Relaxed structures from a DFT study of these cases:
- tricarbonyl(trimethylenemethane)ruthenium adsorbed on a full inhibitor layer of methanesulfonic acid (bound by MeSO3H → CH3SO3* + ½ H2; 5.7 per nm²) on bare Ru(0001)
- the reaction [CH3O3S]* + Ru(tmm)(CO)3 → [CH3O3S]Ru(tmm)(CO)2* + CO (Ru(tmm)(CO)3 = tricarbonyl(trimethylenemethane)ruthenium) at a full inhibitor layer of methanesulfonic acid (bound by MeSO3H → CH3SO3* + ½ H2; 5.7 per nm²) on bare Ru(0001)
- the reaction Ru(tmm)(CO)3 → C7H5O3Ru* + H* (by C-H scission; Ru(tmm)(CO)3 = tricarbonyl(trimethylenemethane)ruthenium) at a full inhibitor layer of methanesulfonic acid (bound by MeSO3H → CH3SO3* + ½ H2; 5.7 per nm²) on bare Ru(0001)
- the reaction Ru(tmm)(CO)3 → Ru(tmm)(CO)2* + CO* (Ru(tmm)(CO)3 = tricarbonyl(trimethylenemethane)ruthenium) at a full inhibitor layer of methanesulfonic acid (bound by MeSO3H → CH3SO3* + ½ H2; 5.7 per nm²) on bare Ru(0001)
- tricarbonyl(trimethylenemethane)ruthenium adsorbed on a full inhibitor layer of methanesulfonic acid (bound by MeSO3H → CH3SO3* + ½ H2; 5.7 per nm²), less one molecule per cell, on bare Ru(0001)
- the reaction [CH3O3S]* + Ru(tmm)(CO)3 → [CH3O3S]Ru(tmm)(CO)2* + CO (Ru(tmm)(CO)3 = tricarbonyl(trimethylenemethane)ruthenium) at a full inhibitor layer of methanesulfonic acid (bound by MeSO3H → CH3SO3* + ½ H2; 5.7 per nm²), less one molecule per cell, on bare Ru(0001)
- the reaction Ru(tmm)(CO)3 → C7H5O3Ru* + H* (by C-H scission; Ru(tmm)(CO)3 = tricarbonyl(trimethylenemethane)ruthenium) at a full inhibitor layer of methanesulfonic acid (bound by MeSO3H → CH3SO3* + ½ H2; 5.7 per nm²), less one molecule per cell, on bare Ru(0001)
- the reaction Ru(tmm)(CO)3 → Ru(tmm)(CO)2* + CO* (Ru(tmm)(CO)3 = tricarbonyl(trimethylenemethane)ruthenium) at a full inhibitor layer of methanesulfonic acid (bound by MeSO3H → CH3SO3* + ½ H2; 5.7 per nm²), less one molecule per cell, on bare Ru(0001)

They can include metastable forms and reference structures, such as a clean host or a free molecule. Learned potentials proposed many of the starting structures, and made any amorphous part.

A slab (C16H33O30Ru101S9), relaxed in r2SCAN+rVV10 with the first 50 atoms held:
189
Lattice="13.485 0 0 -6.7425 11.6784 0 0 0 30" pbc="T T F"
Ru 0 1.557 6
Ru 2.697 1.557 6
Ru 5.394 1.557 6
Ru 8.091 1.557 6
Ru 10.788 1.557 6
Ru -1.349 3.893 6
Ru 1.348 3.893 6
Ru 4.045 3.893 6
Ru 6.742 3.893 6
Ru 9.439 3.893 6
Ru -2.697 6.229 6
Ru 0 6.229 6
Ru 2.697 6.229 6
Ru 5.394 6.229 6
Ru 8.091 6.229 6
Ru -4.046 8.564 6
Ru -1.349 8.564 6
Ru 1.348 8.564 6
Ru 4.045 8.564 6
Ru 6.742 8.564 6
Ru -5.394 10.9 6
Ru -2.697 10.9 6
Ru 0 10.9 6
Ru 2.697 10.9 6
Ru 5.394 10.9 6
Ru 1.348 0.779 8.126
Ru 4.045 0.779 8.126
Ru 6.742 0.779 8.126
Ru 9.439 0.779 8.126
Ru 12.136 0.779 8.126
Ru 0 3.114 8.126
Ru 2.697 3.114 8.126
Ru 5.394 3.114 8.126
Ru 8.091 3.114 8.126
Ru 10.788 3.114 8.126
Ru -1.349 5.45 8.126
Ru 1.348 5.45 8.126
Ru 4.045 5.45 8.126
Ru 6.742 5.45 8.126
Ru 9.439 5.45 8.126
Ru -2.697 7.786 8.126
Ru 0 7.786 8.126
Ru 2.697 7.786 8.126
Ru 5.394 7.786 8.126
Ru 8.091 7.786 8.126
Ru -4.046 10.121 8.126
Ru -1.349 10.121 8.126
Ru 1.348 10.121 8.126
Ru 4.045 10.121 8.126
Ru 6.742 10.121 8.126
Ru 9.445 3.896 10.244
Ru 4.047 8.563 10.247
Ru 5.39 10.902 10.242
Ru 8.093 1.549 10.259
Ru 0.003 1.557 10.256
Ru 2.703 1.557 10.26
Ru 5.398 1.554 10.264
Ru 10.784 1.555 10.259
Ru -1.345 3.896 10.259
Ru 1.355 3.888 10.256
Ru 4.044 3.89 10.26
Ru 6.742 3.895 10.252
Ru -2.693 6.232 10.259
Ru -0.002 6.225 10.259
Ru 2.7 6.225 10.256
Ru 5.393 6.227 10.255
Ru 8.093 6.226 10.253
Ru -4.042 8.563 10.257
Ru -1.351 8.579 10.274
Ru 1.348 8.572 10.261
Ru 6.74 8.561 10.25
Ru -5.391 10.905 10.251
Ru -2.681 10.893 10.276
Ru -0.01 10.891 10.288
Ru 2.689 10.9 10.261
Ru 1.349 0.779 12.284
Ru 4.06 0.771 12.288
Ru 6.746 0.781 12.304
Ru 9.446 0.779 12.299
Ru 12.147 0.774 12.279
Ru 0.005 3.122 12.285
Ru 2.703 3.119 12.302
Ru 5.399 3.12 12.289
Ru 8.108 3.122 12.255
Ru 10.785 3.111 12.28
Ru -1.345 5.447 12.298
Ru 1.353 5.435 12.281
Ru 4.046 5.438 12.29
Ru 9.434 5.446 12.283
Ru 6.753 5.455 12.283
Ru -2.698 7.791 12.289
Ru 0.005 7.784 12.276
Ru 2.704 7.783 12.276
Ru 5.386 7.79 12.281
Ru 8.086 7.782 12.282
Ru -4.053 10.118 12.279
Ru 1.343 10.119 12.313
Ru 4.053 10.114 12.269
Ru 6.729 10.126 12.258
Ru -1.354 10.112 12.39
O 3.941 0.83 14.424
O 10.889 2.993 14.448
O 8.058 3.12 14.367
O 1.364 5.546 14.43
O 9.524 5.512 14.443
O -2.722 7.637 14.425
O 0.152 7.682 14.388
O 2.593 7.677 14.438
O -4.257 10.062 14.407
O 3.977 10.146 14.402
O 6.776 10.073 14.373
O 9.516 0.612 14.52
O 1.48 0.861 14.458
O 12.211 0.919 14.459
O 6.811 1.01 14.496
O 2.728 2.968 14.508
O -0.139 3.097 14.465
O 5.586 3.108 14.49
O -1.509 5.514 14.505
O 4.201 5.465 14.474
O 6.658 5.583 14.464
O 5.327 7.649 14.466
O 8.023 7.95 14.47
O 1.513 10.201 14.525
O -1.4 10.06 14.665
S -1.34 2.337 14.844
S 6.844 2.436 14.846
S 1.357 6.969 14.827
S 7.999 9.38 14.829
S 2.725 1.539 14.86
S -2.744 6.233 14.864
S 5.397 6.233 14.854
S 2.779 10.861 14.873
S -1.519 9.887 16.124
H 5.389 0.491 16.527
H 0.243 11.406 16.462
C 2.777 1.403 16.608
C 12.124 2.344 16.609
C 7.021 2.629 16.596
C 5.412 6.232 16.62
C -2.809 6.307 16.617
C 1.363 6.961 16.576
C 7.85 9.453 16.579
O -2.88 9.935 16.648
C 2.953 10.774 16.628
H 7.25 3.684 16.738
O -0.766 8.762 16.667
H 2.973 0.35 16.833
H 6.887 9.001 16.809
C -0.766 11.316 16.844
H 11.167 1.941 16.934
H 7.862 2.018 16.916
H -1.244 3.376 16.934
H 0.494 6.401 16.911
H 2.285 6.474 16.881
H 6.371 6.631 16.946
H -3.772 6.745 16.876
H -2 6.963 16.943
H 1.273 7.988 16.918
H 2.884 9.724 16.905
H -5.631 10.504 16.86
H 3.943 11.162 16.862
H -0.54 1.722 16.961
H 1.828 1.744 17.012
H 3.586 2.034 16.969
H 5.287 5.202 16.952
H -2.734 5.291 17.003
H 4.591 6.858 16.965
H -4.788 8.949 17.033
H 6.113 2.341 17.117
H 2.171 11.351 17.114
H 1.134 3.888 17.545
H 2.905 4.293 17.692
H -0.795 11.189 17.925
C 1.95 4.188 18.193
C 1.669 5.002 19.333
O 0.337 0.733 19.382
H -0.407 4.382 19.417
O 4.8 1.895 19.64
C 0.994 1.619 19.692
H 3.765 5.386 19.731
C 3.761 2.323 19.861
C 0.447 4.693 20.007
Ru 2.057 3.134 20.161
C 2.789 5.258 20.182
H 0.223 5.192 20.941
H 2.627 5.767 21.124
C 1.987 2.891 22.062
O 1.938 2.782 23.199

A slab (C16H33O30Ru101S9), relaxed in r2SCAN+rVV10 with the first 50 atoms held:
189
Lattice="13.485 0 0 -6.7425 11.6784 0 0 0 30" pbc="T T F"
Ru 0 1.557 6
Ru 2.697 1.557 6
Ru 5.394 1.557 6
Ru 8.091 1.557 6
Ru 10.788 1.557 6
Ru -1.349 3.893 6
Ru 1.348 3.893 6
Ru 4.045 3.893 6
Ru 6.742 3.893 6
Ru 9.439 3.893 6
Ru -2.697 6.229 6
Ru 0 6.229 6
Ru 2.697 6.229 6
Ru 5.394 6.229 6
Ru 8.091 6.229 6
Ru -4.046 8.564 6
Ru -1.349 8.564 6
Ru 1.348 8.564 6
Ru 4.045 8.564 6
Ru 6.742 8.564 6
Ru -5.394 10.9 6
Ru -2.697 10.9 6
Ru 0 10.9 6
Ru 2.697 10.9 6
Ru 5.394 10.9 6
Ru 1.348 0.779 8.126
Ru 4.045 0.779 8.126
Ru 6.742 0.779 8.126
Ru 9.439 0.779 8.126
Ru 12.136 0.779 8.126
Ru 0 3.114 8.126
Ru 2.697 3.114 8.126
Ru 5.394 3.114 8.126
Ru 8.091 3.114 8.126
Ru 10.788 3.114 8.126
Ru -1.349 5.45 8.126
Ru 1.348 5.45 8.126
Ru 4.045 5.45 8.126
Ru 6.742 5.45 8.126
Ru 9.439 5.45 8.126
Ru -2.697 7.786 8.126
Ru 0 7.786 8.126
Ru 2.697 7.786 8.126
Ru 5.394 7.786 8.126
Ru 8.091 7.786 8.126
Ru -4.046 10.121 8.126
Ru -1.349 10.121 8.126
Ru 1.348 10.121 8.126
Ru 4.045 10.121 8.126
Ru 6.742 10.121 8.126
Ru 1.348 3.893 10.241
Ru 4.049 3.894 10.25
Ru 9.439 3.892 10.249
Ru 4.045 8.558 10.25
Ru 5.396 10.9 10.243
Ru 0.003 1.556 10.254
Ru 2.701 1.553 10.252
Ru 5.396 1.552 10.26
Ru 8.093 1.553 10.262
Ru 10.785 1.554 10.257
Ru -1.349 3.897 10.256
Ru 6.746 3.893 10.258
Ru -2.695 6.231 10.256
Ru -0.005 6.234 10.261
Ru 2.701 6.228 10.256
Ru 5.396 6.227 10.255
Ru 8.091 6.229 10.254
Ru -4.042 8.564 10.261
Ru -1.347 8.578 10.284
Ru 1.346 8.567 10.273
Ru 6.742 8.563 10.257
Ru -5.391 10.902 10.257
Ru -2.68 10.894 10.276
Ru -0.008 10.886 10.285
Ru 2.689 10.898 10.257
Ru 1.346 0.782 12.287
Ru 4.048 0.783 12.287
Ru 6.743 0.77 12.292
Ru 9.448 0.779 12.292
Ru 12.15 0.774 12.277
Ru 0.001 3.125 12.275
Ru 2.696 3.13 12.263
Ru 5.398 3.115 12.286
Ru 8.103 3.114 12.286
Ru 10.782 3.108 12.28
Ru -1.348 5.445 12.292
Ru 1.346 5.44 12.265
Ru 4.049 5.437 12.285
Ru 9.429 5.441 12.274
Ru 6.755 5.452 12.286
Ru -2.698 7.785 12.288
Ru 0 7.791 12.311
Ru 2.705 7.778 12.293
Ru 5.389 7.788 12.284
Ru 8.089 7.785 12.291
Ru -4.042 10.122 12.285
Ru 1.353 10.116 12.312
Ru 4.063 10.111 12.257
Ru 6.737 10.127 12.277
Ru -1.354 10.122 12.391
O 3.891 0.923 14.416
O 6.765 0.912 14.443
O -0.148 3.109 14.449
O 2.681 3.058 14.388
O 1.338 5.514 14.39
O 9.51 5.483 14.411
O -2.721 7.599 14.412
O -4.191 10.077 14.423
O 6.834 10.085 14.422
O 4.04 10.154 14.372
O 9.542 0.615 14.496
O 1.456 0.921 14.475
O 12.215 0.922 14.455
O 5.557 3.047 14.475
O 8.01 3.035 14.453
O 10.882 2.989 14.452
O -1.516 5.483 14.491
O 4.209 5.454 14.465
O 6.664 5.566 14.462
O 2.592 7.631 14.51
O 5.341 7.638 14.459
O 0.153 7.673 14.521
O 8.063 7.964 14.494
O 1.59 10.186 14.506
O -1.425 10.149 14.682
S 2.687 1.649 14.833
S -1.34 2.341 14.841
S -2.758 6.197 14.844
S 6.783 2.326 14.856
S 5.405 6.221 14.852
S 1.361 6.908 14.866
S -5.421 9.393 14.856
S 2.844 10.867 14.852
S -1.615 10.163 16.142
H 0.549 9.271 16.365
C 2.687 1.79 16.583
C -1.338 2.345 16.605
C 6.796 2.272 16.613
C -2.863 6.184 16.596
C 5.407 6.227 16.614
C 1.382 6.697 16.619
C -5.418 9.493 16.607
C 3.104 10.814 16.6
H 0.482 11.021 16.648
O -2.316 9.002 16.68
H 4.137 11.13 16.737
O -2.129 11.418 16.689
H 1.818 2.396 16.837
H 2.198 6.009 16.836
C 0.003 10.07 16.848
H 5.982 1.606 16.912
H -0.518 1.713 16.94
H 7.76 1.868 16.916
H 11.188 1.955 16.942
H 3.606 2.302 16.856
H -1.199 3.373 16.935
H -2.892 5.139 16.9
H 0.427 6.254 16.898
H 6.37 6.612 16.944
H -3.787 6.693 16.862
H 4.594 6.871 16.946
H 2.982 9.784 16.927
H -5.543 10.545 16.859
H 2.675 0.795 17.016
H 6.675 3.285 16.99
H 5.255 5.206 16.957
H -2.021 6.739 17
H 7.229 8.909 16.981
H -4.444 9.139 16.952
H 1.522 7.653 17.115
H 2.415 11.471 17.122
H -0.12 9.906 17.918
O 4.429 3.669 18.96
O -3.731 10.873 19.24
O 7.658 0.408 19.306
C 4.632 2.692 19.526
C -2.952 11.599 19.648
C 6.623 0.662 19.726
Ru 4.976 1.135 20.567
C 3.55 1.592 22.235
H 2.752 0.867 22.343
C 5.889 2.18 22.322
H 3.258 2.633 22.291
H 5.65 3.235 22.381
C -1.518 11.539 22.396
H 6.924 1.917 22.5
H -2.279 10.777 22.504
C 4.872 1.225 22.641
H -0.498 11.224 22.575

A slab (C16H33O30Ru101S9), relaxed in r2SCAN+rVV10 with the first 50 atoms held:
189
Lattice="13.485 0 0 -6.7425 11.6784 0 0 0 30" pbc="T T F"
Ru 0 1.557 6
Ru 2.697 1.557 6
Ru 5.394 1.557 6
Ru 8.091 1.557 6
Ru 10.788 1.557 6
Ru -1.349 3.893 6
Ru 1.348 3.893 6
Ru 4.045 3.893 6
Ru 6.742 3.893 6
Ru 9.439 3.893 6
Ru -2.697 6.229 6
Ru 0 6.229 6
Ru 2.697 6.229 6
Ru 5.394 6.229 6
Ru 8.091 6.229 6
Ru -4.046 8.564 6
Ru -1.349 8.564 6
Ru 1.348 8.564 6
Ru 4.045 8.564 6
Ru 6.742 8.564 6
Ru -5.394 10.9 6
Ru -2.697 10.9 6
Ru 0 10.9 6
Ru 2.697 10.9 6
Ru 5.394 10.9 6
Ru 1.348 0.779 8.126
Ru 4.045 0.779 8.126
Ru 6.742 0.779 8.126
Ru 9.439 0.779 8.126
Ru 12.136 0.779 8.126
Ru 0 3.114 8.126
Ru 2.697 3.114 8.126
Ru 5.394 3.114 8.126
Ru 8.091 3.114 8.126
Ru 10.788 3.114 8.126
Ru -1.349 5.45 8.126
Ru 1.348 5.45 8.126
Ru 4.045 5.45 8.126
Ru 6.742 5.45 8.126
Ru 9.439 5.45 8.126
Ru -2.697 7.786 8.126
Ru 0 7.786 8.126
Ru 2.697 7.786 8.126
Ru 5.394 7.786 8.126
Ru 8.091 7.786 8.126
Ru -4.046 10.121 8.126
Ru -1.349 10.121 8.126
Ru 1.348 10.121 8.126
Ru 4.045 10.121 8.126
Ru 6.742 10.121 8.126
Ru -0.006 1.566 10.249
Ru -4.046 8.565 10.248
Ru 4.047 8.563 10.243
Ru 6.74 8.563 10.246
Ru -5.393 10.906 10.246
Ru 5.39 10.902 10.24
Ru 2.703 1.557 10.252
Ru 5.4 1.554 10.255
Ru 8.1 1.555 10.264
Ru 10.786 1.56 10.268
Ru -1.354 3.888 10.262
Ru 1.352 3.883 10.255
Ru 4.04 3.888 10.254
Ru 6.747 3.897 10.25
Ru 9.461 3.887 10.251
Ru -2.691 6.223 10.258
Ru -0.008 6.22 10.262
Ru 2.695 6.222 10.25
Ru 5.394 6.225 10.251
Ru 8.093 6.224 10.25
Ru -1.347 8.581 10.263
Ru 1.347 8.57 10.253
Ru -2.683 10.894 10.27
Ru -0.01 10.894 10.277
Ru 2.689 10.899 10.261
Ru 9.395 0.74 12.339
Ru 12.217 0.747 12.295
Ru 1.338 0.79 12.28
Ru 4.06 0.775 12.276
Ru 6.747 0.791 12.299
Ru -0.004 3.118 12.281
Ru 2.696 3.109 12.304
Ru 5.402 3.121 12.275
Ru 8.114 3.128 12.268
Ru -1.353 5.44 12.328
Ru 1.344 5.424 12.279
Ru 4.042 5.436 12.279
Ru 6.752 5.457 12.286
Ru 9.441 5.462 12.289
Ru -2.696 7.808 12.263
Ru 0.006 7.778 12.269
Ru 2.7 7.774 12.271
Ru 5.385 7.788 12.274
Ru 8.081 7.786 12.279
Ru -4.06 10.119 12.274
Ru 1.339 10.108 12.298
Ru 4.051 10.108 12.27
Ru 6.724 10.134 12.261
Ru -1.351 10.119 12.387
Ru 10.843 3.14 12.456
H 10.834 1.51 13.106
O 1.499 0.846 14.428
O 3.955 0.825 14.385
O 5.549 3.125 14.423
O 8.016 3.135 14.366
O 1.334 5.525 14.409
O 4.185 5.468 14.402
O 6.631 5.593 14.437
O 9.479 5.693 14.396
O 2.587 7.634 14.425
O 0.153 7.668 14.354
O 5.307 7.65 14.406
O -2.719 7.773 14.354
O 8 7.975 14.437
O -4.28 10.079 14.38
O 3.951 10.113 14.39
O 6.76 10.096 14.369
O 6.77 1.035 14.457
H -0.55 1.321 14.54
O 2.722 2.941 14.494
C 10.876 3.131 14.486
O -1.559 5.637 14.525
O 1.472 10.069 14.467
O 9.387 0.496 14.565
O -1.354 10.129 14.563
S 1.342 6.945 14.829
S 7.984 9.395 14.838
S 2.741 1.514 14.866
S 6.793 2.457 14.853
H 10.191 3.883 14.858
S 5.368 6.239 14.851
S -2.783 6.392 14.874
S 2.71 10.743 14.888
C 12.285 1.28 15.414
C 11.147 2.145 15.45
H 12.255 0.31 15.898
S -1.476 9.93 16.034
H 0.25 11.486 16.412
H 5.383 0.529 16.515
O -0.7 8.815 16.542
O -2.841 9.944 16.527
C 2.811 1.289 16.603
C 6.9 2.663 16.588
C 5.317 6.263 16.588
C -2.944 6.514 16.59
C 1.323 6.949 16.575
C 7.855 9.454 16.58
C 2.849 10.524 16.628
H 3.13 0.251 16.74
C 0.901 3.681 16.713
C 10.554 2.255 16.763
H 7.206 3.695 16.755
H -3.871 7.052 16.787
H 6.937 8.928 16.835
H 2.826 9.449 16.794
C -0.756 11.352 16.787
Ru -0.887 2.963 16.865
O 1.943 4.103 16.95
H 0.432 6.414 16.896
H 2.224 6.443 16.909
H 4.493 6.914 16.874
H 1.241 7.982 16.896
H -5.687 10.505 16.861
H 3.811 10.927 16.934
H 1.821 1.457 17.013
H 3.522 1.998 17.022
H 7.673 2.004 16.975
H 9.812 3.023 16.954
H 5.16 5.251 16.953
H -3.073 5.514 17
H 6.273 6.629 16.976
H -2.081 7.058 16.972
H -4.765 8.983 17.032
H 5.941 2.476 17.06
H 2.031 11.015 17.146
H 10.418 1.344 17.334
H -0.778 11.179 17.862
C -0.479 1.701 18.157
C -1.253 4.336 18.158
O 7.902 6.727 18.224
O 8.937 4.512 18.28
O -0.244 0.876 18.924
O 6.596 4.775 18.904
S 7.916 5.396 18.853
O -1.401 5.049 19.04
C 8.412 5.673 20.537
H 9.4 6.128 20.535
H 8.436 4.713 21.048
H 7.687 6.335 21.006

A slab (C16H33O30Ru101S9), relaxed in r2SCAN+rVV10 with the first 50 atoms held:
189
Lattice="13.485 0 0 -6.7425 11.6784 0 0 0 30" pbc="T T F"
Ru 0 1.557 6
Ru 2.697 1.557 6
Ru 5.394 1.557 6
Ru 8.091 1.557 6
Ru 10.788 1.557 6
Ru -1.349 3.893 6
Ru 1.348 3.893 6
Ru 4.045 3.893 6
Ru 6.742 3.893 6
Ru 9.439 3.893 6
Ru -2.697 6.229 6
Ru 0 6.229 6
Ru 2.697 6.229 6
Ru 5.394 6.229 6
Ru 8.091 6.229 6
Ru -4.046 8.564 6
Ru -1.349 8.564 6
Ru 1.348 8.564 6
Ru 4.045 8.564 6
Ru 6.742 8.564 6
Ru -5.394 10.9 6
Ru -2.697 10.9 6
Ru 0 10.9 6
Ru 2.697 10.9 6
Ru 5.394 10.9 6
Ru 1.348 0.779 8.126
Ru 4.045 0.779 8.126
Ru 6.742 0.779 8.126
Ru 9.439 0.779 8.126
Ru 12.136 0.779 8.126
Ru 0 3.114 8.126
Ru 2.697 3.114 8.126
Ru 5.394 3.114 8.126
Ru 8.091 3.114 8.126
Ru 10.788 3.114 8.126
Ru -1.349 5.45 8.126
Ru 1.348 5.45 8.126
Ru 4.045 5.45 8.126
Ru 6.742 5.45 8.126
Ru 9.439 5.45 8.126
Ru -2.697 7.786 8.126
Ru 0 7.786 8.126
Ru 2.697 7.786 8.126
Ru 5.394 7.786 8.126
Ru 8.091 7.786 8.126
Ru -4.046 10.121 8.126
Ru -1.349 10.121 8.126
Ru 1.348 10.121 8.126
Ru 4.045 10.121 8.126
Ru 6.742 10.121 8.126
Ru -0.013 1.559 10.238
Ru 10.787 1.559 10.223
Ru -1.352 3.896 10.234
Ru 1.358 3.895 10.239
Ru 4.046 8.563 10.244
Ru 6.742 8.558 10.25
Ru -5.39 10.904 10.244
Ru 5.387 10.892 10.213
Ru 2.701 1.558 10.255
Ru 5.394 1.553 10.261
Ru 8.097 1.56 10.263
Ru 4.037 3.895 10.252
Ru 6.745 3.9 10.254
Ru 9.462 3.887 10.267
Ru -2.696 6.227 10.265
Ru -0.005 6.229 10.265
Ru 2.692 6.224 10.255
Ru 5.392 6.229 10.256
Ru 8.098 6.224 10.267
Ru -4.04 8.559 10.268
Ru -1.359 8.583 10.281
Ru 1.341 8.576 10.263
Ru -2.682 10.896 10.281
Ru -0.013 10.892 10.294
Ru 2.684 10.902 10.26
Ru 12.153 0.757 12.247
Ru 6.719 10.15 12.244
Ru 1.328 0.787 12.286
Ru 4.046 0.783 12.293
Ru 6.739 0.788 12.309
Ru 9.459 0.798 12.292
Ru 0.01 3.118 12.259
Ru 2.674 3.122 12.296
Ru 5.387 3.124 12.268
Ru 8.096 3.124 12.28
Ru -1.341 5.421 12.285
Ru 1.325 5.432 12.309
Ru 4.035 5.442 12.287
Ru 6.745 5.459 12.29
Ru 9.454 5.462 12.318
Ru -2.692 7.769 12.319
Ru -0.009 7.785 12.273
Ru 2.694 7.787 12.267
Ru 5.38 7.797 12.281
Ru 8.082 7.789 12.297
Ru -4.06 10.123 12.278
Ru 1.349 10.134 12.322
Ru 4.052 10.128 12.267
Ru -1.363 10.118 12.411
Ru 10.822 3.117 12.499
H -1.273 2.25 13.242
O 6.74 10.152 14.346
O 3.894 0.879 14.431
O 5.472 3.105 14.4
O 7.921 3.133 14.39
C 10.704 3.267 14.39
O 4.166 5.491 14.449
O 0.117 7.738 14.361
O 2.571 7.715 14.391
O -4.286 10.11 14.386
O 4.015 10.203 14.405
O 9.574 0.665 14.473
O 1.442 0.88 14.472
O 6.728 1.012 14.489
O 2.639 3.001 14.481
O 1.305 5.616 14.534
O 6.62 5.595 14.458
O 9.431 5.643 14.472
O -2.655 7.603 14.478
O 5.302 7.665 14.451
O 7.973 8.03 14.499
O 1.559 10.259 14.543
O -1.422 10.105 14.63
H 9.797 3.734 14.736
H -0.032 2.846 14.791
S 1.326 7.06 14.85
S 7.959 9.468 14.834
S 2.679 1.578 14.88
S 6.706 2.437 14.861
S 5.361 6.249 14.858
S 2.824 10.929 14.894
S -2.995 6.374 15.204
C 11.413 2.697 15.499
O -1.782 5.572 15.502
C -0.667 2.513 15.607
H -0.293 1.636 16.127
S -1.589 9.904 16.095
H 0.409 11.114 16.412
H 8.796 7.24 16.486
C 2.746 1.511 16.631
C 6.738 2.647 16.593
C 5.358 6.243 16.618
C 1.348 7.317 16.581
O -1.115 8.621 16.584
C 7.797 9.643 16.574
O -2.923 10.223 16.592
C 3.019 10.932 16.644
H 5.695 0.393 16.733
C 10.655 2.591 16.701
H 9.639 2.963 16.701
C -3.747 6.768 16.737
H 1.328 8.396 16.706
H 7.043 3.677 16.774
H -5.826 10.708 16.754
H 4.057 11.205 16.825
H 3.034 0.487 16.885
H 6.9 9.094 16.856
C -0.567 11.113 16.877
H 1.773 1.785 17.032
H 3.492 2.231 16.959
H 5.746 2.458 16.994
H 5.158 5.227 16.951
H 6.337 6.57 16.963
H 0.437 6.916 17.011
H 2.245 6.856 16.983
H 4.576 6.921 16.954
H 2.833 9.924 17.006
H 7.47 1.993 17.069
Ru -1.158 4.047 17.115
H -4.784 9.305 17.069
H 2.357 11.657 17.119
C 0.698 4.512 17.2
H 9.547 5.833 17.269
H -3.077 7.439 17.275
H 10.825 1.794 17.414
O 1.831 4.469 17.376
H -0.519 10.864 17.935
C -0.74 2.783 18.385
C -1.857 5.189 18.545
O 8.527 4.05 18.656
O 8.535 1.606 18.798
O -0.401 1.976 19.117
S 8.936 2.871 19.433
O -2.138 5.829 19.44
O 10.344 2.894 19.816
H 6.955 2.928 20.724
C 8.018 2.95 20.955
H 8.28 3.875 21.464
H 8.293 2.091 21.563
